Relaxed structures from a DFT study of these cases:
- a Ga vacancy with added H near the interface of amorphous HfO2 on amorphous InGa3Zn2O8
- a Ga vacancy near the interface of amorphous HfO2 on amorphous InGa3Zn2O8

They can include metastable forms and reference structures, such as a clean host or a free molecule. Learned potentials proposed many of the starting structures, and made any amorphous part.

A periodic cell (Ga29HHf40In10O160Zn20, charge +2), relaxed in HSE06:
260
Lattice="11 0 0 0 11 0 0 0 25.96" pbc="T T T"
O 8.113 1.226 0.016
Ga 0.831 4.903 0.211
O 0.609 1.332 0.366
Ga 1.789 9.322 0.495
O 0.736 7.85 0.648
O 4.21 0.043 0.699
O 4.45 5.802 0.742
Zn 4.659 1.956 0.825
O 10.176 5.797 0.907
O 3.435 8.534 0.956
In 9.682 2.461 1.085
O 7.707 9.823 1.362
O 1.727 5.557 1.729
O 7.174 6.008 1.655
Zn 7.269 0.725 1.769
Zn 6.892 8.018 1.794
In 9.799 9.898 1.792
O 0.968 10.319 1.851
Ga 1.371 1.324 2.11
O 3.089 2.135 2.118
Zn 5.646 4.734 2.109
Ga 4.337 9.94 2.244
O 5.913 2.722 2.282
Ga 0.297 6.849 2.287
O 9.511 7.841 2.29
O 9.27 0.864 2.441
O 0.469 3.023 2.374
O 8.684 3.689 2.459
Ga 8.857 5.534 2.484
In 3.32 6.87 2.479
Zn 2.541 3.944 2.595
O 5.098 8.165 2.88
O 5.753 0.121 3.02
O 1.531 7.868 3.235
O 4.135 5.008 3.344
Zn 4.579 1.799 3.439
O 10.502 5.67 3.551
O 3.159 10.255 3.603
Zn 7.472 2.886 3.689
Ga 1.333 9.683 3.667
Ga 0.164 4.014 3.924
O 1.037 0.814 3.965
O 10.304 9.761 4.027
O 8.04 6.231 4.088
In 9.022 8.047 4.343
O 7.111 8.986 4.433
In 9.972 0.864 4.482
Ga 6.731 10.763 4.537
O 1.899 4.163 4.556
Ga 5.474 7.967 4.69
O 7.88 1.217 4.814
O 3.41 6.954 4.868
O 6.516 3.871 4.998
O 10.191 2.952 5.083
Ga 3.377 5.115 5.098
O 4.144 1.765 5.251
In 2.394 0.753 5.55
Ga 7.287 5.401 5.509
O 1.544 9.585 5.65
O 6.039 6.701 5.87
Ga 2.714 8.194 6.012
O 4.503 8.881 6.115
Zn 5.245 3.025 6.196
O 9.629 7.976 6.279
O 6.368 10.936 6.329
Zn 10.774 9.496 6.526
O 9.615 0.117 6.6
O 4.031 4.541 6.715
Ga 10.758 2.902 6.812
Ga 7.85 1.006 6.902
O 1.059 1.554 7.005
O 8.401 5.217 7.011
Ga 4.89 10.373 7.178
O 3.257 0.094 7.421
O 6.607 2.351 7.471
Zn 5.623 7.617 7.491
Ga 8.994 6.868 7.583
O 2.055 7.496 7.567
O 0.775 4.096 7.705
O 9.301 2.293 7.829
Zn 0.912 5.914 8.072
Zn 2.08 2.694 8.243
O 7.465 7.582 8.36
In 7.84 3.789 8.54
Ga 9.952 0.558 8.573
Ga 4.2 4.884 8.56
O 5.652 9.57 8.609
O 0.283 10.032 8.607
O 8.085 0.038 8.734
O 10.43 6.999 8.678
Ga 2.127 10.624 8.809
O 4.519 6.872 8.873
O 3.833 3.022 8.995
Zn 5.651 1.981 9.109
O 6.025 4.799 9.064
Ga 7.51 9.306 9.085
Ga 2.796 7.539 9.303
O 2.495 5.535 9.449
Ga 10.757 8.505 9.743
O 3.186 9.359 9.663
O 1.809 1.122 9.818
O 9.238 4.471 9.989
O 7.209 2.495 10.231
In 6.272 6.576 10.173
O 4.927 0.68 10.279
H 10.731 4.072 10.309
O 9.068 8.974 10.271
O 9.998 1.068 10.402
O 1.267 7.74 10.453
Ga 4.884 9.834 10.456
O 8.991 5.677 10.645
O 6.572 8.669 10.659
Ga 8.217 1.117 10.94
In 3.449 1.954 10.906
O 0.462 3.759 10.909
Ga 1.919 4.9 11.091
O 7.757 5.549 11.336
Zn 0.742 0.417 11.382
O 3.359 3.901 11.66
O 5.004 6.548 11.828
Ga 8.044 9.034 11.823
Zn 7.309 3.703 11.919
O 0.223 9.609 11.912
O 4.725 9.556 12.249
O 7.684 10.81 12.176
Ga 1.074 7.97 12.337
O 2.636 0.923 12.476
In 10.335 2.813 12.501
O 1.657 6.077 12.454
O 8.325 2.141 12.585
Ga 4.554 4.977 12.562
Zn 5.667 8.038 13.014
O 5.817 3.789 13.1
O 7.643 8.031 13.231
O 0.145 1.1 13.254
O 10.597 7.356 13.394
Zn 3.386 10.213 13.372
O 1.12 3.575 13.577
O 9.511 4.356 13.607
O 2.393 8.441 13.583
Zn 10.535 10.18 13.591
Hf 0.242 5.44 13.847
Hf 7.51 0.82 14.139
Hf 1.996 1.832 14.208
O 4.113 5.371 14.332
Zn 8.956 7.43 14.517
O 8.99 10.633 14.747
Hf 3.191 7.11 14.804
O 5.002 7.968 14.865
O 3.284 0.29 14.984
O 5.898 1.923 14.999
Hf 5.209 3.82 15.177
O 6.277 10.486 15.227
O 8.741 2.091 15.28
O 1.567 5.894 15.285
O 0.523 10.274 15.258
O 3.236 2.963 15.476
O 9.953 5.793 15.547
Hf 8.789 4.112 15.64
O 6.981 4.911 15.565
O 0.871 1.758 15.895
Hf 10.132 0.763 16.08
O 8.018 7.827 16.174
Hf 4.825 0.571 16.261
Hf 6.211 8.732 16.333
O 2.65 7.878 16.598
Hf 1.081 9.249 16.78
O 10.935 3.881 16.929
O 10.723 7.786 16.942
Hf 0.454 5.888 16.995
Hf 1.949 2.935 17.214
O 5.286 3.996 17.197
O 4.761 9.784 17.342
O 8.42 4.26 17.616
O 5.461 7.203 17.562
O 10.29 10.244 17.573
O 6.082 1.194 17.76
Hf 6.732 5.534 17.8
O 9.591 1.684 17.863
O 3.565 1.795 17.879
O 2.084 4.855 17.94
Hf 8.962 8.404 17.926
O 7.354 9.631 18.023
O 2.279 10.181 17.97
Hf 3.682 8.162 18.437
O 1.109 1.78 18.679
Hf 10.05 3.558 18.838
O 8.13 6.764 18.757
Hf 5.308 2.808 18.885
O 10.71 5.704 18.889
O 1.668 7.702 19.074
Hf 10.22 0.417 19.306
Hf 6.597 0.072 19.408
Hf 2.76 0.526 19.406
O 6.093 4.735 19.487
O 3.786 6.417 19.588
O 10.045 8.362 19.652
O 7.008 2.12 19.915
Hf 1.752 5.704 19.872
O 3.684 9.467 20.011
O 4.718 0.983 20.058
O 8.838 4.427 20.168
O 0.9 10.69 20.182
O 8.505 10.8 20.165
O 0.748 3.94 20.271
O 9.959 2.063 20.462
O 4.173 3.44 20.458
Hf 9.409 6.39 20.462
Hf 0.805 8.736 20.667
O 6.273 9.852 21.07
O 2.382 1.619 21.197
Hf 4.682 5.341 21.159
O 0.351 6.727 21.299
Hf 7.618 3.349 21.392
O 8.121 7.675 21.397
Hf 0.609 2.408 21.55
O 2.629 5.616 21.699
Hf 4.449 9.082 21.879
Hf 8.184 9.626 21.896
O 6.547 4.923 22.023
O 5.309 7.207 21.972
O 10.317 9.554 21.985
Hf 4.214 2.048 22.073
O 2.318 8.423 22.062
O 9.021 5.539 22.383
O 6.214 2.183 22.566
O 4.214 10.993 22.556
O 4.176 4.008 22.911
Hf 7.206 6.671 22.945
O 8.676 2.818 23.023
Hf 1.637 6.764 23.077
O 0.436 1.001 23.25
O 0.463 3.549 23.152
O 7.252 8.704 23.534
O 8.708 10.77 23.57
Hf 10.737 10.208 23.822
Hf 9.619 4.424 23.95
O 0.3 8.208 23.909
O 4.246 8.931 24.025
O 3.173 1.738 24.093
Hf 7.096 2.194 24.445
O 3.108 6.388 24.382
O 0.301 5.805 24.501
O 5.776 6.001 24.487
O 8.542 6.466 24.641
Hf 3.901 10.857 24.573
O 6.044 0.296 24.72
Hf 1.255 2.241 24.687
Hf 4.118 4.538 24.79
O 1.864 10.278 24.905
O 8.035 3.884 25.171
Hf 7.494 9.961 25.174
O 5.427 3.063 25.386
Hf 10.203 7.378 25.393
Hf 4.597 7.492 25.406
O 10.673 3.501 25.547
O 2.314 3.885 25.505
O 9.66 9.427 25.553
Zn 7.205 5.501 25.784
O 6.263 8.411 25.917

A periodic cell (Ga29HHf40In10O160Zn20, charge +1, net moment 1 μB), relaxed in HSE06:
260
Lattice="11 0 0 0 11 0 0 0 25.96" pbc="T T T"
O 6.363 8.408 0.024
Ga 0.916 4.867 0.212
O 0.733 1.367 0.396
Ga 1.928 9.388 0.621
O 4.467 0.02 0.701
O 4.628 5.781 0.732
O 3.567 8.496 0.941
Zn 4.935 1.925 0.967
O 10.405 5.903 0.984
O 0.486 8.242 0.964
In 9.837 2.479 1.108
O 7.883 9.958 1.279
O 1.951 5.639 1.638
Zn 7.476 0.845 1.734
O 7.322 5.872 1.71
Zn 7.192 8.013 1.778
In 9.927 9.805 1.875
Zn 5.85 4.593 2.01
O 1.265 10.449 2.019
Ga 1.57 1.367 2.094
O 3.31 2.107 2.138
Ga 4.701 9.867 2.153
O 6.337 2.682 2.279
O 0.759 3.154 2.304
Ga 0.682 6.884 2.319
O 9.087 7.796 2.425
O 9.528 0.885 2.461
Zn 2.712 3.937 2.515
In 3.66 6.828 2.452
Ga 9.02 5.725 2.577
O 9.133 3.811 2.672
O 5.408 8.162 2.889
O 6.036 0.115 2.987
O 4.338 4.882 3.244
O 1.944 7.961 3.179
Zn 4.471 1.304 3.635
O 10.758 5.905 3.588
O 3.618 10.397 3.554
Zn 7.693 2.997 3.725
Ga 1.836 9.824 3.741
Ga 0.182 4.124 3.786
O 1.336 0.941 4.037
O 10.332 9.722 4.043
O 8.307 6.094 4.373
In 10.238 0.848 4.51
O 1.971 4.193 4.606
In 9.102 8.035 4.555
Ga 6.918 10.805 4.569
O 3.788 6.819 4.761
Ga 5.645 7.917 4.751
O 7.218 9.034 4.803
O 8.164 1.19 4.884
O 4.087 2.596 5.02
Ga 3.687 4.889 5.005
O 10.458 3.013 5.056
O 7.028 3.632 5.449
O 1.777 9.35 5.54
In 2.172 2.037 5.592
Ga 7.513 5.363 5.827
O 5.902 0.624 5.87
O 6.169 6.605 5.932
Ga 2.917 7.996 5.861
O 4.657 8.86 6.182
Zn 5.326 3.102 6.397
O 10.883 0.461 6.533
O 9.859 7.965 6.465
Zn 0.071 9.452 6.469
Ga 7.623 1.626 6.681
Ga 10.559 3.516 6.814
Ga 4.683 10.626 6.816
O 3.054 0.509 6.944
O 4.013 4.614 6.865
O 1.347 3.023 7.224
O 10.937 5.234 7.267
O 2.24 7.127 7.293
Zn 1.866 5.177 7.404
O 8.268 0.019 7.521
O 8.307 5.457 7.523
Zn 5.84 7.606 7.519
O 9.203 2.559 7.604
Ga 9.776 6.623 7.695
O 6.548 2.566 7.875
Ga 9.901 0.758 8.066
Ga 2.133 10.652 8.307
O 0.532 9.769 8.439
O 5.543 10.711 8.434
O 7.254 8.217 8.67
Zn 2.21 2.566 8.837
Ga 4.441 4.814 8.833
O 3.339 9.335 8.832
Ga 7.262 10.037 8.766
O 4.731 6.859 8.912
Ga 3.002 7.413 8.958
Zn 5.467 1.56 9.137
In 7.885 4.017 9.089
O 4.087 2.957 9.248
O 2.627 5.333 9.266
O 10.235 7.332 9.338
O 6.1 4.909 9.564
O 2.247 0.775 9.727
O 10.19 0.896 9.816
Ga 0.432 8.637 9.847
O 7.671 0.001 10.262
In 6.548 6.965 10.315
O 1.895 7.64 10.377
Ga 4.097 10.004 10.399
O 1.507 3.127 10.592
O 8.357 2.938 10.76
O 8.287 5.647 10.765
O 4.874 0.756 10.869
Zn 0.746 1.299 10.924
O 5.644 9.103 10.922
Ga 1.947 4.878 10.975
Ga 8.868 1.236 11.204
In 3.517 2.359 11.339
In 9.855 6.792 11.347
O 8.335 8.393 11.53
Ga 6.429 10.76 11.626
O 0.137 8.78 11.717
O 3.583 4.402 11.752
O 2.997 9.665 11.841
O 0.631 5.756 11.931
Zn 7.871 4.136 12.24
O 5.993 6.669 12.272
Ga 1.996 8.183 12.29
O 10.486 0.928 12.399
O 8.357 9.327 12.425
O 7.529 0.967 12.613
O 2.456 1.282 12.741
Ga 4.853 5.311 12.731
O 3.362 6.979 12.807
Zn 5.268 8.351 12.955
Zn 10.302 10.075 12.962
O 6.123 3.938 13.076
O 5.497 10.402 13.215
Zn 3.55 10.744 13.34
O 0.898 3.432 13.468
O 9.832 7.015 13.516
O 9.186 4.388 13.71
Hf 0.112 5.134 13.842
H 10.423 7.698 13.86
Hf 0.947 1.612 14.068
O 1.644 8.248 14.226
Hf 6.635 0.683 14.464
O 4.351 5.161 14.586
Hf 3.293 6.896 14.839
O 0.094 10.595 14.814
Zn 8.431 6.464 14.858
O 5.043 7.953 14.907
O 4.888 1.859 14.98
O 10.191 2.074 15.144
Hf 5.749 3.742 15.126
O 2.885 10.474 15.095
O 8.152 10.599 15.097
O 1.591 5.628 15.187
O 7.448 2.433 15.253
O 2.107 1.944 15.724
O 7.257 5.089 15.669
O 10.054 5.53 15.704
Hf 9.004 3.683 15.769
O 5.553 10.47 15.765
Hf 1.426 9.377 16.029
Hf 9.578 0.427 16.065
O 7.964 7.825 16.092
Hf 4.008 0.623 16.401
Hf 6.175 8.709 16.518
O 2.726 7.776 16.657
O 10.952 7.853 16.658
O 10.96 3.74 17.04
Hf 0.608 5.962 16.968
O 5.441 3.902 17.157
Hf 1.774 2.916 17.401
O 10.448 10.177 17.418
O 5.452 6.998 17.5
O 2.509 10.425 17.572
O 5.713 1.035 17.719
O 8.415 4.069 17.689
Hf 9.183 8.323 17.718
O 9.345 1.562 17.776
Hf 6.81 5.444 17.823
O 7.659 9.682 17.848
O 2.167 4.853 17.944
O 3.428 1.935 18.066
O 5.118 9.41 18.23
Hf 3.723 7.917 18.483
O 0.884 1.632 18.628
O 8.251 6.724 18.632
O 10.742 5.625 18.844
Hf 5.284 2.72 18.851
Hf 9.991 3.47 18.875
O 1.696 7.487 19.056
Hf 10.118 0.283 19.171
Hf 6.437 10.831 19.221
Hf 2.678 0.389 19.423
O 10.145 8.324 19.535
O 6.19 4.599 19.551
O 3.852 6.282 19.651
O 6.93 1.971 19.822
Hf 1.766 5.568 19.906
O 4.597 0.855 20.095
O 3.219 9.374 20.08
O 0.817 10.618 20.104
O 8.422 10.698 20.107
O 0.766 3.794 20.23
O 8.901 4.421 20.276
O 9.887 1.943 20.399
Hf 9.467 6.419 20.41
O 4.2 3.381 20.482
Hf 0.975 8.66 20.571
O 6.18 9.741 21.006
O 2.323 1.553 21.178
Hf 4.744 5.257 21.227
Hf 7.534 3.255 21.254
O 0.413 6.684 21.273
O 8.077 7.643 21.284
Hf 0.529 2.263 21.524
O 2.657 5.53 21.737
Hf 8.149 9.588 21.799
Hf 4.4 9.032 21.879
Hf 4.211 1.963 22.023
O 6.636 4.893 22.047
O 5.296 7.163 21.992
O 10.325 9.39 21.953
O 2.333 8.361 22.157
O 6.218 2.148 22.534
O 9.146 5.7 22.455
O 4.22 10.94 22.564
O 8.71 2.824 22.891
O 4.25 3.964 22.939
Hf 7.277 6.667 22.93
O 0.504 3.467 23.108
Hf 1.69 6.702 23.093
O 0.471 0.923 23.267
O 7.242 8.685 23.485
O 8.732 10.742 23.47
Hf 10.716 10.122 23.732
Hf 9.704 4.372 23.832
O 0.467 8.203 24.026
O 4.355 8.928 24.018
O 3.234 1.714 24.073
Hf 7.181 2.224 24.392
O 3.176 6.358 24.418
O 0.359 5.784 24.516
O 5.865 5.989 24.474
Hf 4.018 10.864 24.598
O 6.188 0.326 24.696
Hf 1.332 2.196 24.663
O 8.574 6.646 24.723
Hf 4.204 4.501 24.802
O 8.087 3.98 25.011
O 2.057 10.307 25.029
Hf 7.584 9.926 25.12
O 5.524 3.051 25.434
Hf 10.28 7.369 25.415
Hf 4.716 7.478 25.357
O 9.673 9.405 25.449
O 10.726 3.519 25.525
O 2.387 3.847 25.506
Zn 7.318 5.55 25.792
O 8.287 1.405 25.939

A periodic cell (Ga29HHf40In10O160Zn20, charge +1, net moment 1 μB), relaxed in HSE06:
260
Lattice="11 0 0 0 11 0 0 0 25.96" pbc="T T T"
O 8.28 1.462 0.04
O 6.334 8.388 0.005
Ga 0.892 4.949 0.131
O 0.747 1.465 0.527
Ga 1.909 9.44 0.638
O 4.596 5.765 0.743
O 4.534 10.972 0.713
Zn 4.997 1.885 0.867
O 10.37 5.961 0.942
O 3.479 8.448 0.889
O 0.39 8.358 0.975
In 9.864 2.493 1.133
O 7.929 9.895 1.26
O 1.91 5.77 1.511
Zn 7.565 0.755 1.731
O 7.316 5.892 1.705
Zn 7.2 7.99 1.759
Zn 2.795 3.994 1.993
Zn 5.799 4.681 2.034
In 9.94 9.78 1.976
O 3.384 2.108 2.054
O 1.32 10.485 2.078
Ga 1.638 1.409 2.199
Ga 4.76 9.961 2.246
Ga 0.615 6.925 2.282
O 6.172 2.778 2.409
O 9.544 0.875 2.491
O 0.956 3.247 2.503
In 3.607 6.89 2.456
O 9.102 7.779 2.48
O 9.031 3.782 2.558
Ga 9.034 5.681 2.582
O 5.422 8.205 2.846
O 6.104 0.214 2.993
O 4.157 4.878 3.191
O 1.883 7.957 3.192
Zn 4.762 1.789 3.513
O 10.772 5.873 3.549
O 3.68 10.334 3.65
Zn 7.723 3.024 3.739
Ga 1.913 9.814 3.757
Ga 0.442 4.228 3.989
O 1.361 0.947 4.094
O 10.263 9.739 4.13
O 8.334 6.046 4.368
In 10.254 0.88 4.543
In 9.046 8.018 4.591
Ga 6.927 10.853 4.596
O 3.858 6.866 4.724
Ga 5.62 7.952 4.724
O 7.19 9.078 4.797
O 8.184 1.215 4.941
O 4.025 2.717 5.032
Ga 3.707 4.873 5.008
O 10.461 3.067 5.057
O 1.891 4.556 5.156
O 7.005 3.647 5.433
O 1.782 9.349 5.553
In 2.233 1.897 5.691
Ga 7.497 5.365 5.816
Ga 2.932 7.994 5.845
O 5.91 0.675 5.904
O 6.227 6.67 5.897
O 4.67 8.852 6.203
Zn 5.369 3.106 6.419
Zn 0.046 9.418 6.43
O 9.862 7.901 6.473
O 10.885 0.435 6.555
Ga 7.655 1.56 6.758
Ga 4.722 10.599 6.817
Ga 10.557 3.447 6.85
O 4.205 4.651 6.862
O 3.094 0.453 6.981
Zn 1.812 5.169 7.185
O 2.245 7.103 7.25
O 1.303 2.868 7.251
O 10.875 5.141 7.428
O 8.245 5.462 7.53
Zn 5.818 7.581 7.511
O 8.297 10.951 7.566
O 9.202 2.505 7.673
Ga 9.753 6.584 7.731
O 6.582 2.539 7.927
Ga 9.942 0.679 8.122
Ga 2.135 10.569 8.306
O 0.517 9.72 8.429
O 5.565 10.69 8.439
O 7.232 8.175 8.687
Ga 4.406 4.765 8.803
O 3.356 9.272 8.815
Ga 7.262 9.99 8.813
Zn 2.14 2.518 8.883
O 4.734 6.809 8.914
Ga 2.987 7.334 8.927
Zn 5.4 1.53 9.114
In 7.829 4.03 9.053
O 4.035 2.908 9.22
O 2.581 5.274 9.171
O 10.175 7.327 9.365
O 6.041 4.815 9.634
O 2.274 0.685 9.731
O 10.237 0.816 9.876
Ga 0.423 8.588 9.851
O 7.662 0.025 10.27
In 6.507 6.925 10.3
O 1.901 7.599 10.349
Ga 4.067 9.983 10.39
O 1.445 3.063 10.615
O 8.274 5.543 10.721
O 8.686 2.927 10.799
H 9.591 3.266 10.806
O 4.851 0.754 10.867
Ga 1.901 4.842 10.9
O 5.635 9.112 10.917
Zn 0.839 1.099 11.018
Ga 8.941 1.042 11.31
In 3.505 2.361 11.349
In 9.798 6.796 11.379
O 8.323 8.447 11.457
Ga 6.391 10.779 11.621
O 3.552 4.402 11.691
O 0.175 8.759 11.714
O 2.993 9.632 11.836
O 0.618 5.724 11.86
Zn 7.821 4.302 12.331
O 6.01 6.649 12.261
Ga 1.995 8.138 12.273
O 8.351 9.327 12.407
O 10.49 0.78 12.46
O 7.506 1.006 12.586
O 2.388 1.255 12.696
Ga 4.788 5.331 12.701
O 3.387 6.948 12.786
Zn 5.278 8.351 12.938
O 6.077 3.937 13.026
Zn 10.339 9.859 13.117
O 5.476 10.424 13.21
Zn 3.509 10.725 13.332
O 9.742 6.887 13.412
O 0.829 3.469 13.496
O 9.197 4.241 13.702
Hf 0.034 5.253 13.814
Hf 0.893 1.669 14.068
O 1.75 8.279 14.224
Hf 6.619 0.694 14.461
O 4.334 5.156 14.565
Zn 8.443 6.559 14.776
Hf 3.297 6.905 14.84
O 5.061 7.959 14.883
O 0.076 10.543 14.878
O 4.875 1.877 14.962
Hf 5.747 3.764 15.109
O 2.89 10.5 15.1
O 8.134 10.594 15.074
O 10.165 2.027 15.173
O 7.424 2.438 15.247
O 1.564 5.678 15.162
O 7.264 5.108 15.621
O 2.099 1.957 15.707
Hf 9 3.682 15.732
O 10.019 5.54 15.695
O 5.546 10.491 15.761
Hf 1.448 9.368 16.019
Hf 9.55 0.39 16.094
O 7.954 7.807 16.119
Hf 3.999 0.65 16.386
Hf 6.176 8.722 16.502
O 2.761 7.787 16.66
O 10.965 7.856 16.684
Hf 0.579 5.948 16.936
O 10.947 3.74 17.027
O 5.439 3.925 17.132
Hf 1.763 2.918 17.386
O 5.457 7.018 17.489
O 10.42 10.17 17.469
O 2.509 10.437 17.575
O 5.714 1.062 17.706
O 8.41 4.077 17.674
Hf 9.188 8.326 17.718
O 9.339 1.561 17.797
Hf 6.828 5.465 17.783
O 7.661 9.707 17.821
O 2.15 4.854 17.927
O 3.426 1.954 18.057
O 5.124 9.428 18.217
Hf 3.733 7.933 18.476
O 0.886 1.647 18.636
O 8.251 6.731 18.643
Hf 5.286 2.748 18.828
O 10.742 5.628 18.845
Hf 9.979 3.473 18.862
O 1.704 7.505 19.061
Hf 10.112 0.296 19.193
Hf 6.429 10.845 19.191
Hf 2.675 0.402 19.415
O 6.183 4.625 19.52
O 10.139 8.316 19.545
O 3.851 6.281 19.622
O 6.925 1.993 19.813
Hf 1.76 5.577 19.883
O 4.594 0.87 20.089
O 3.232 9.391 20.077
O 0.821 10.629 20.117
O 8.401 10.707 20.096
O 0.761 3.81 20.253
O 8.898 4.427 20.269
O 9.891 1.958 20.416
Hf 9.461 6.424 20.406
O 4.199 3.388 20.463
Hf 0.967 8.666 20.552
O 6.157 9.744 20.976
O 2.323 1.555 21.199
Hf 7.542 3.258 21.243
Hf 4.743 5.267 21.19
O 0.409 6.696 21.277
O 8.063 7.638 21.289
Hf 0.539 2.286 21.539
O 2.661 5.551 21.714
Hf 8.104 9.593 21.773
Hf 4.393 9.043 21.873
O 10.282 9.396 21.931
Hf 4.222 1.97 22.003
O 6.63 4.896 22.027
O 5.276 7.167 21.985
O 2.33 8.383 22.141
O 6.232 2.157 22.535
O 9.137 5.695 22.462
O 4.231 10.952 22.577
O 8.746 2.808 22.869
O 4.242 3.961 22.91
Hf 7.254 6.661 22.925
O 0.563 3.462 23.149
Hf 1.696 6.725 23.064
O 0.446 0.943 23.319
O 7.171 8.695 23.447
O 8.664 10.777 23.43
Hf 10.659 10.139 23.69
Hf 9.727 4.358 23.803
O 0.502 8.256 24.035
O 4.306 8.93 24.027
O 3.26 1.745 24.105
Hf 7.226 2.208 24.369
O 3.167 6.324 24.397
O 0.333 5.818 24.463
O 5.843 5.971 24.481
Hf 4.032 10.87 24.605
O 6.197 0.339 24.71
Hf 1.356 2.163 24.718
O 8.533 6.713 24.714
Hf 4.232 4.495 24.766
O 8.1 4 24.96
Hf 7.549 9.872 25.087
O 2.063 10.439 25.094
O 9.608 9.4 25.338
O 5.572 3.059 25.407
Hf 10.254 7.417 25.376
Hf 4.664 7.477 25.368
O 10.746 3.544 25.537
O 2.421 3.85 25.615
Zn 7.33 5.548 25.785
